Relaxed surfaces of NiCo8Cu6 (P-3m1)

Miller indices refer to the conventional cell with roughly a = 2.5 Å, c = 30.7 Å. A slab's termination, or an adsorbate's site, needn't be the most stable one. Unless it was free, the lattice is the bulk crystal's, which may come from another functional.

A (0001) slab (8 Co, 6 Cu and 1 Ni atoms, net moment 15.3 μB), relaxed in r2SCAN:
15
Lattice="2.4919 0 0 -1.2459 2.158 0 0 0 42.7844" pbc="T T F"
Cu 1.246 0.719 7.091
Cu 0 0 9.162
Cu 0 1.439 11.245
Co 1.246 0.719 13.347
Co 0 0 15.335
Co 0 1.439 17.367
Co 1.246 0.719 19.37
Ni 0 0 21.392
Co 0 1.439 23.414
Co 1.246 0.719 25.417
Co 0 0 27.449
Co 0 1.439 29.438
Cu 1.246 0.719 31.539
Cu 0 0 33.623
Cu 0 1.439 35.693

A (0001) slab with H added as an adsorbate (32 Co, 24 Cu, 1 H and 4 Ni atoms, net moment 61.2 μB), relaxed in r2SCAN with the first 52 atoms held:
61
Lattice="4.9837 0 0 -2.4919 4.316 0 0 0 42.7844" pbc="T T F"
Cu 1.246 0.719 5.841
Cu 3.738 0.719 5.841
Cu 0 2.877 5.841
Cu 2.492 2.877 5.841
Cu 0 0 7.912
Cu 2.492 0 7.912
Cu -1.246 2.158 7.912
Cu 1.246 2.158 7.912
Cu 0 1.439 9.995
Cu 2.492 1.439 9.995
Cu -1.246 3.597 9.995
Cu 1.246 3.597 9.995
Co 1.246 0.719 12.097
Co 3.738 0.719 12.097
Co 0 2.877 12.097
Co 2.492 2.877 12.097
Co 0 0 14.085
Co 2.492 0 14.085
Co -1.246 2.158 14.085
Co 1.246 2.158 14.085
Co 0 1.439 16.117
Co 2.492 1.439 16.117
Co -1.246 3.597 16.117
Co 1.246 3.597 16.117
Co 1.246 0.719 18.12
Co 3.738 0.719 18.12
Co 0 2.877 18.12
Co 2.492 2.877 18.12
Ni 0 0 20.142
Ni 2.492 0 20.142
Ni -1.246 2.158 20.142
Ni 1.246 2.158 20.142
Co 0 1.439 22.164
Co 2.492 1.439 22.164
Co -1.246 3.597 22.164
Co 1.246 3.597 22.164
Co 1.246 0.719 24.167
Co 3.738 0.719 24.167
Co 0 2.877 24.167
Co 2.492 2.877 24.167
Co 0 0 26.199
Co 2.492 0 26.199
Co -1.246 2.158 26.199
Co 1.246 2.158 26.199
Co 0 1.439 28.188
Co 2.492 1.439 28.188
Co -1.246 3.597 28.188
Co 1.246 3.597 28.188
Cu 1.246 0.719 30.289
Cu 3.738 0.719 30.289
Cu 0 2.877 30.289
Cu 2.492 2.877 30.289
Cu -1.246 2.158 32.444
Cu 1.246 2.159 32.356
Cu 0.001 4.316 32.356
Cu 2.491 4.316 32.356
Cu 1.246 3.597 34.398
Cu 0.002 1.437 34.488
Cu 2.489 1.437 34.488
Cu -1.246 3.6 34.488
H 1.246 0.719 35.428

A (0001) slab with H added as an adsorbate (32 Co, 24 Cu, 1 H and 4 Ni atoms, net moment 61.2 μB), relaxed in r2SCAN with the first 52 atoms held:
61
Lattice="4.9837 0 0 -2.4919 4.316 0 0 0 42.7844" pbc="T T F"
Cu 1.246 0.719 5.841
Cu 3.738 0.719 5.841
Cu 0 2.877 5.841
Cu 2.492 2.877 5.841
Cu 0 0 7.912
Cu 2.492 0 7.912
Cu -1.246 2.158 7.912
Cu 1.246 2.158 7.912
Cu 0 1.439 9.995
Cu 2.492 1.439 9.995
Cu -1.246 3.597 9.995
Cu 1.246 3.597 9.995
Co 1.246 0.719 12.097
Co 3.738 0.719 12.097
Co 0 2.877 12.097
Co 2.492 2.877 12.097
Co 0 0 14.085
Co 2.492 0 14.085
Co -1.246 2.158 14.085
Co 1.246 2.158 14.085
Co 0 1.439 16.117
Co 2.492 1.439 16.117
Co -1.246 3.597 16.117
Co 1.246 3.597 16.117
Co 1.246 0.719 18.12
Co 3.738 0.719 18.12
Co 0 2.877 18.12
Co 2.492 2.877 18.12
Ni 0 0 20.142
Ni 2.492 0 20.142
Ni -1.246 2.158 20.142
Ni 1.246 2.158 20.142
Co 0 1.439 22.164
Co 2.492 1.439 22.164
Co -1.246 3.597 22.164
Co 1.246 3.597 22.164
Co 1.246 0.719 24.167
Co 3.738 0.719 24.167
Co 0 2.877 24.167
Co 2.492 2.877 24.167
Co 0 0 26.199
Co 2.492 0 26.199
Co -1.246 2.158 26.199
Co 1.246 2.158 26.199
Co 0 1.439 28.188
Co 2.492 1.439 28.188
Co -1.246 3.597 28.188
Co 1.246 3.597 28.188
Cu 1.246 0.719 30.289
Cu 3.738 0.719 30.289
Cu 0 2.877 30.289
Cu 2.492 2.877 30.289
Cu 0 0 32.313
Cu -1.243 2.159 32.388
Cu 1.243 2.159 32.388
Cu 0 4.313 32.388
Cu 2.492 1.439 34.431
Cu 0 1.436 34.471
Cu -1.248 3.598 34.471
Cu 1.248 3.598 34.471
H 0 0 35.423

A (0001) slab with S added as an adsorbate (32 Co, 24 Cu, 4 Ni and 1 S atoms, net moment 61 μB), relaxed in r2SCAN with the first 52 atoms held:
61
Lattice="4.9837 0 0 -2.4919 4.316 0 0 0 42.7844" pbc="T T F"
Cu 1.246 0.719 5.841
Cu 3.738 0.719 5.841
Cu 0 2.877 5.841
Cu 2.492 2.877 5.841
Cu 0 0 7.912
Cu 2.492 0 7.912
Cu -1.246 2.158 7.912
Cu 1.246 2.158 7.912
Cu 0 1.439 9.995
Cu 2.492 1.439 9.995
Cu -1.246 3.597 9.995
Cu 1.246 3.597 9.995
Co 1.246 0.719 12.097
Co 3.738 0.719 12.097
Co 0 2.877 12.097
Co 2.492 2.877 12.097
Co 0 0 14.085
Co 2.492 0 14.085
Co -1.246 2.158 14.085
Co 1.246 2.158 14.085
Co 0 1.439 16.117
Co 2.492 1.439 16.117
Co -1.246 3.597 16.117
Co 1.246 3.597 16.117
Co 1.246 0.719 18.12
Co 3.738 0.719 18.12
Co 0 2.877 18.12
Co 2.492 2.877 18.12
Ni 0 0 20.142
Ni 2.492 0 20.142
Ni -1.246 2.158 20.142
Ni 1.246 2.158 20.142
Co 0 1.439 22.164
Co 2.492 1.439 22.164
Co -1.246 3.597 22.164
Co 1.246 3.597 22.164
Co 1.246 0.719 24.167
Co 3.738 0.719 24.167
Co 0 2.877 24.167
Co 2.492 2.877 24.167
Co 0 0 26.199
Co 2.492 0 26.199
Co -1.246 2.158 26.199
Co 1.246 2.158 26.199
Co 0 1.439 28.188
Co 2.492 1.439 28.188
Co -1.246 3.597 28.188
Co 1.246 3.597 28.188
Cu 1.246 0.719 30.289
Cu 3.738 0.719 30.289
Cu 0 2.877 30.289
Cu 2.492 2.877 30.289
Cu -1.246 2.158 32.426
Cu 1.246 2.159 32.363
Cu 0.001 4.315 32.363
Cu 2.491 4.315 32.363
Cu 1.246 3.597 34.413
Cu -0.03 1.456 34.478
Cu 2.522 1.456 34.478
Cu -1.246 3.562 34.478
S 1.246 0.719 36.109

A (0001) slab with S added as an adsorbate (32 Co, 24 Cu, 4 Ni and 1 S atoms, net moment 61 μB), relaxed in r2SCAN with the first 52 atoms held:
61
Lattice="4.9837 0 0 -2.4919 4.316 0 0 0 42.7844" pbc="T T F"
Cu 1.246 0.719 5.841
Cu 3.738 0.719 5.841
Cu 0 2.877 5.841
Cu 2.492 2.877 5.841
Cu 0 0 7.912
Cu 2.492 0 7.912
Cu -1.246 2.158 7.912
Cu 1.246 2.158 7.912
Cu 0 1.439 9.995
Cu 2.492 1.439 9.995
Cu -1.246 3.597 9.995
Cu 1.246 3.597 9.995
Co 1.246 0.719 12.097
Co 3.738 0.719 12.097
Co 0 2.877 12.097
Co 2.492 2.877 12.097
Co 0 0 14.085
Co 2.492 0 14.085
Co -1.246 2.158 14.085
Co 1.246 2.158 14.085
Co 0 1.439 16.117
Co 2.492 1.439 16.117
Co -1.246 3.597 16.117
Co 1.246 3.597 16.117
Co 1.246 0.719 18.12
Co 3.738 0.719 18.12
Co 0 2.877 18.12
Co 2.492 2.877 18.12
Ni 0 0 20.142
Ni 2.492 0 20.142
Ni -1.246 2.158 20.142
Ni 1.246 2.158 20.142
Co 0 1.439 22.164
Co 2.492 1.439 22.164
Co -1.246 3.597 22.164
Co 1.246 3.597 22.164
Co 1.246 0.719 24.167
Co 3.738 0.719 24.167
Co 0 2.877 24.167
Co 2.492 2.877 24.167
Co 0 0 26.199
Co 2.492 0 26.199
Co -1.246 2.158 26.199
Co 1.246 2.158 26.199
Co 0 1.439 28.188
Co 2.492 1.439 28.188
Co -1.246 3.597 28.188
Co 1.246 3.597 28.188
Cu 1.246 0.719 30.289
Cu 3.738 0.719 30.289
Cu 0 2.877 30.289
Cu 2.492 2.877 30.289
Cu 0 0 32.344
Cu -1.24 2.161 32.386
Cu 1.24 2.161 32.386
Cu 0 4.309 32.386
Cu 2.492 1.439 34.445
Cu 0 1.468 34.469
Cu -1.221 3.582 34.469
Cu 1.221 3.582 34.469
S 0 0 36.111
